Relaxed structures: P-3m1 BaMg2Sb2(0001) on Fddd Sc2S3(001)

8 cells of BaMg2Sb2(0001) on 4 of Sc2S3(001), with [14-50] along [3-10]; the film is strained by +1.3% and −4.2% in the plane and +1.1% along its normal. The learned potential PET-MAD placed the film on the substrate, for up to three pairs of terminations. DFT then relaxed up to 6 Å on each side of the interface, with the rest of the substrate held and the rest of the film rigid, and the same atoms of each slab alone.

The strained slab of P-3m1 BaMg2Sb2(0001) alone (24 Ba, 48 Mg and 48 Sb atoms), relaxed in r2SCAN+rVV10:
120
Lattice="-2.1913 12.0362 0 -12.7411 0 0 0 0 35.84" pbc="T T F"
Mg -0.999 0.255 6.78
Mg -9.235 1.76 6.781
Mg -4.732 3.264 6.781
Mg -12.967 4.768 6.782
Mg -8.465 6.273 6.779
Mg -3.96 7.778 6.781
Mg -12.198 9.282 6.781
Mg -7.694 10.787 6.779
Sb -6.534 1.254 7.365
Sb -2.029 2.76 7.367
Sb -10.266 4.264 7.368
Sb -5.763 5.768 7.365
Sb -13.999 7.272 7.366
Sb -9.495 8.777 7.363
Sb -4.992 10.281 7.366
Sb -13.23 11.787 7.366
Ba -3.798 0.754 9.687
Ba -12.035 2.258 9.688
Ba -7.531 3.763 9.689
Ba -3.026 5.267 9.689
Ba -11.263 6.772 9.69
Ba -6.759 8.276 9.689
Ba -2.255 9.78 9.689
Ba -10.492 11.285 9.689
Sb -1.093 0.252 11.9
Sb -9.331 1.757 11.9
Sb -4.826 3.261 11.9
Sb -13.064 4.766 11.9
Sb -8.559 6.27 11.9
Sb -4.056 7.775 11.9
Sb -12.293 9.279 11.9
Sb -7.789 10.784 11.9
Mg -6.621 1.252 12.796
Mg -2.117 2.757 12.796
Mg -10.354 4.262 12.796
Mg -5.85 5.766 12.796
Mg -1.346 7.271 12.796
Mg -9.583 8.775 12.796
Mg -5.079 10.28 12.796
Mg -13.316 11.784 12.796
Mg -1.057 0.254 14.805
Mg -9.294 1.758 14.805
Mg -4.79 3.263 14.805
Mg -13.027 4.767 14.805
Mg -8.523 6.272 14.805
Mg -4.019 7.776 14.805
Mg -12.256 9.281 14.805
Mg -7.752 10.785 14.805
Sb -6.583 1.256 15.701
Sb -2.079 2.761 15.701
Sb -10.317 4.265 15.701
Sb -5.812 5.77 15.701
Sb -14.05 7.274 15.701
Sb -9.546 8.779 15.701
Sb -5.042 10.283 15.701
Sb -13.279 11.788 15.701
Ba -3.838 0.754 17.922
Ba -12.075 2.259 17.922
Ba -7.571 3.763 17.922
Ba -3.067 5.268 17.922
Ba -11.304 6.772 17.922
Ba -6.8 8.277 17.922
Ba -2.296 9.781 17.922
Ba -10.533 11.286 17.922
Sb -1.093 0.252 20.142
Sb -9.331 1.757 20.142
Sb -4.826 3.261 20.142
Sb -13.064 4.766 20.142
Sb -8.559 6.27 20.142
Sb -4.056 7.775 20.142
Sb -12.293 9.279 20.142
Sb -7.789 10.784 20.142
Mg -6.621 1.252 21.038
Mg -2.117 2.757 21.038
Mg -10.354 4.262 21.038
Mg -5.85 5.766 21.038
Mg -1.346 7.271 21.038
Mg -9.583 8.775 21.038
Mg -5.079 10.28 21.038
Mg -13.316 11.784 21.038
Mg -1.057 0.254 23.046
Mg -9.294 1.758 23.046
Mg -4.79 3.263 23.046
Mg -13.027 4.767 23.046
Mg -8.523 6.272 23.046
Mg -4.019 7.776 23.046
Mg -12.256 9.281 23.046
Mg -7.752 10.785 23.046
Sb -6.583 1.256 23.943
Sb -2.079 2.761 23.943
Sb -10.317 4.265 23.943
Sb -5.812 5.77 23.943
Sb -14.05 7.274 23.943
Sb -9.546 8.779 23.943
Sb -5.042 10.283 23.943
Sb -13.279 11.788 23.943
Ba -3.87 0.756 26.155
Ba -12.107 2.26 26.155
Ba -7.603 3.765 26.155
Ba -3.099 5.27 26.155
Ba -11.336 6.774 26.155
Ba -6.832 8.278 26.155
Ba -2.328 9.783 26.155
Ba -10.565 11.288 26.155
Sb -1.137 0.251 28.481
Sb -9.374 1.755 28.481
Sb -4.87 3.26 28.481
Sb -13.107 4.764 28.481
Sb -8.603 6.269 28.481
Sb -4.099 7.774 28.481
Sb -12.336 9.278 28.481
Sb -7.832 10.783 28.481
Mg -6.675 1.252 29.061
Mg -2.171 2.757 29.061
Mg -10.408 4.262 29.061
Mg -5.904 5.766 29.061
Mg -1.4 7.271 29.061
Mg -9.637 8.775 29.061
Mg -5.133 10.28 29.061
Mg -13.37 11.784 29.061
